Relaxed structures: Pnma Ca2Si(011) on I-42d CuGaS2(110)

1 cell of Ca2Si(011) on 2 of CuGaS2(110), with [100] along [1-10]; the film is strained by +2.5% and −1.1% in the plane and −0.5% along its normal. The learned potential PET-MAD placed the film on the substrate, for up to three pairs of terminations. DFT then relaxed up to 6 Å on each side of the interface, with the rest of the substrate held and the rest of the film rigid, and the same atoms of each slab alone.

The interface (48 Ca, 24 Cu, 24 Ga, 48 S and 24 Si atoms), relaxed in r2SCAN+rVV10:
168
Lattice="4.3727 6.0972 0 -8.5019 6.0972 0 0 0 60.48" pbc="T T F"
S -3.189 2.337 6.995
S -5.254 8.434 6.995
S -7.486 5.406 7.319
S -1.048 5.406 7.319
Cu -1.369 3.237 7.848
Ga -5.573 6.471 7.839
Ga 0.864 6.471 7.839
Cu -3.434 9.334 7.848
Cu -6.149 8.968 9.016
Cu 0.289 8.968 9.016
S 0.088 2.283 9.227
S -4.242 5.25 9.194
S 2.195 5.25 9.194
Ga -2.126 6.092 9.192
Ga 4.312 6.092 9.192
S -1.976 8.38 9.227
S -3.174 2.287 11.06
Ga -1.013 3.061 11.07
S -7.455 5.346 11.078
S -1.018 5.346 11.078
Cu -5.294 6.093 11.056
Cu 1.143 6.093 11.056
S -5.239 8.384 11.06
Ga -3.078 9.158 11.07
Cu 0 0 12.947
S 0.029 2.285 12.948
Ga -4.251 3.049 12.947
Ga 2.186 3.049 12.947
S -4.22 5.337 12.945
S 2.218 5.337 12.945
Cu -2.065 6.097 12.947
S -2.035 8.382 12.948
S -3.187 2.288 14.824
Cu -1.032 3.049 14.822
S -1.003 5.334 14.821
Ga -5.283 6.097 14.822
Ga 1.154 6.097 14.822
S -5.252 8.385 14.824
Cu -3.097 9.146 14.822
S -3.067 11.431 14.821
Ga 0 0 16.698
S 0.031 2.288 16.696
Cu -4.251 3.049 16.698
Cu 2.186 3.049 16.698
S -4.221 5.334 16.7
S 2.216 5.334 16.7
Ga -2.065 6.097 16.698
S -2.033 8.385 16.696
Ga -1.032 3.049 18.574
S -7.438 5.337 18.576
S -1.001 5.337 18.576
Cu -5.283 6.097 18.574
Cu 1.154 6.097 18.574
S -5.254 8.382 18.572
S 1.183 8.382 18.572
Ga -3.097 9.146 18.574
Cu 0 0 20.45
Ga -4.251 3.049 20.45
Ga 2.186 3.049 20.45
S -4.22 5.337 20.448
S 2.218 5.337 20.448
Cu -2.065 6.097 20.45
S 0.029 2.285 20.452
S -2.035 8.382 20.452
S -3.187 2.288 22.327
Cu -1.032 3.049 22.326
S -1.003 5.334 22.324
Ga -5.283 6.097 22.326
Ga 1.154 6.097 22.326
S -5.252 8.385 22.327
Cu -3.097 9.146 22.326
S -3.067 11.431 22.324
Ga -2.085 6.213 24.11
S -1.962 8.474 24.113
Ga 0 0.001 24.234
S 0.076 2.28 24.159
S 2.209 5.34 24.235
S -4.202 5.36 24.195
Cu -4.163 3.07 24.268
Cu -6.26 9.132 24.281
S -0.991 5.394 25.935
Ga -3.147 9.138 25.948
Ga -0.982 3.077 26.001
Cu -5.179 6.145 26.087
Cu 1.147 6.232 26.064
S -3.147 2.426 26.215
S -7.408 5.355 26.157
S -5.24 8.448 26.203
Cu -2.691 6.087 27.203
S -1.85 8.188 27.575
S 0.278 3.063 27.829
S 2.179 5.774 28.066
S -4.48 5.379 28.168
Cu -4.071 11.56 28.213
Ga -4.194 3.119 28.296
Ca -6.228 7.463 28.699
Ca -0.322 5.679 29.05
Ca -1.362 1.911 29.422
Ca -2.857 8.936 29.858
Ga 2.602 4.435 30.061
Si 0.311 8.556 30.607
Si -3.82 11.753 30.562
Si 0.663 3.927 31.492
Ca -5.415 4.997 31.536
Si -3.788 7.216 31.872
Ca 1.947 6.601 31.994
Ca -2.224 4.17 32.617
Ca -4.51 9.816 32.955
Ca -7.454 7.449 33.221
Ca -1.203 7.84 33.292
Ca 0.754 4.769 34.537
Ca -4.308 6.692 34.603
Si 2.407 7.456 34.635
Si -1.838 10.517 34.635
Si -1.733 5.8 35.798
Si -5.982 8.863 35.798
Ca -3.691 3.466 35.966
Ca -4.391 11.459 35.965
Ca -0.353 2.68 37.037
Ca -2.573 8.55 37.034
Ca -5.709 6.185 37.618
Ca 0.892 6.409 37.617
Ca -2.364 5.402 38.689
Ca -5.794 9.597 38.689
Si 4.296 6.101 38.855
Si 0.051 9.162 38.855
Si 0.156 4.445 40.018
Si -4.093 7.508 40.018
Ca -1.802 2.111 40.186
Ca -2.503 10.104 40.185
Ca -0.684 7.195 41.254
Ca -6.966 7.422 41.257
Ca -3.82 4.83 41.838
Ca 2.781 5.054 41.837
Ca -0.475 4.048 42.909
Ca -3.906 8.243 42.909
Si 1.94 7.808 43.075
Si -2.317 10.844 43.075
Si 2.045 3.09 44.238
Si -2.204 6.153 44.238
Ca 0.087 0.756 44.406
Ca -0.614 8.749 44.405
Ca 1.204 5.84 45.474
Ca -5.077 6.068 45.477
Ca -1.931 3.475 46.058
Ca -3.832 9.797 46.057
Ca 1.414 2.693 47.129
Ca -2.017 6.888 47.129
Si 3.829 6.453 47.295
Si -0.429 9.489 47.295
Si -0.315 4.799 48.458
Si -4.568 7.833 48.458
Ca -6.526 5.499 48.626
Ca 1.275 7.395 48.625
Ca 3.105 4.425 49.743
Ca -3.125 4.718 49.742
Ca -0.039 2.311 50.203
Ca -2.128 8.372 50.207
Ca 0.011 5.838 51.413
Ca -5.458 7.192 51.416
Si -2.691 2.149 51.503
Si -2.828 10.931 51.505
Si 1.676 3.563 52.593
Si -2.764 6.347 52.588
Ca -4.642 3.982 52.842
Ca 3.31 6.101 52.837
Ca -1.191 3.803 53.553
Ca -3.909 8.979 53.561

The strained slab of Pnma Ca2Si(011) alone (48 Ca and 24 Si atoms), relaxed in r2SCAN+rVV10:
72
Lattice="4.3727 6.0972 0 -8.5019 6.0972 0 0 0 38.4" pbc="T T F"
Ca -1.128 2.4 7.214
Ca -2.508 9.45 7.214
Ca -1.251 6.191 7.89
Ca -6.141 8.353 7.89
Si -8.058 5.99 8.174
Si 0.369 8.766 8.175
Si 0.38 4.063 9.222
Si -3.599 7.49 9.223
Ca -5.364 5.141 9.338
Ca 2.04 6.487 9.34
Ca -2.285 3.928 10.538
Ca -4.326 10.057 10.536
Ca 0.825 1.508 11.001
Ca -1.038 7.888 10.999
Ca 0.75 4.909 12.132
Ca -4.283 6.868 12.133
Si -1.994 1.431 12.287
Si -6.239 4.493 12.287
Si -1.761 5.873 13.45
Si -6.01 8.935 13.45
Ca -3.719 3.539 13.618
Ca -4.42 11.532 13.617
Ca -0.381 2.753 14.689
Ca -2.602 8.623 14.686
Ca -5.737 6.258 15.27
Ca 0.864 6.482 15.269
Ca -2.392 5.476 16.341
Ca -5.823 9.67 16.341
Si -0.105 0.077 16.507
Si -4.35 3.138 16.507
Si 0.128 4.518 17.67
Si -4.121 7.581 17.67
Ca -1.831 2.184 17.838
Ca -2.531 10.177 17.837
Ca -0.713 7.268 18.906
Ca -6.994 7.495 18.909
Ca -3.849 4.903 19.49
Ca 2.752 5.127 19.489
Ca -0.503 4.121 20.561
Ca -3.934 8.316 20.561
Si -2.461 1.783 20.727
Si -6.719 4.819 20.727
Si 2.017 3.163 21.89
Si -2.232 6.226 21.89
Ca 0.058 0.829 22.058
Ca -0.642 8.822 22.057
Ca 1.176 5.913 23.126
Ca -5.105 6.141 23.129
Ca -1.96 3.548 23.71
Ca -3.861 9.87 23.709
Ca 1.385 2.766 24.781
Ca -2.045 6.961 24.781
Si -0.572 0.429 24.947
Si -4.83 3.465 24.947
Si -0.344 4.872 26.11
Si -4.596 7.906 26.11
Ca -6.555 5.572 26.278
Ca 1.247 7.468 26.277
Ca 3.077 4.498 27.395
Ca -3.153 4.791 27.394
Ca -0.068 2.384 27.855
Ca -2.157 8.445 27.859
Ca -0.018 5.912 29.065
Ca -5.486 7.265 29.068
Si -2.72 2.222 29.155
Si -2.857 11.004 29.157
Si 1.648 3.636 30.245
Si -2.792 6.42 30.24
Ca -4.671 4.055 30.494
Ca 3.282 6.174 30.489
Ca -1.219 3.876 31.205
Ca -3.938 9.053 31.213
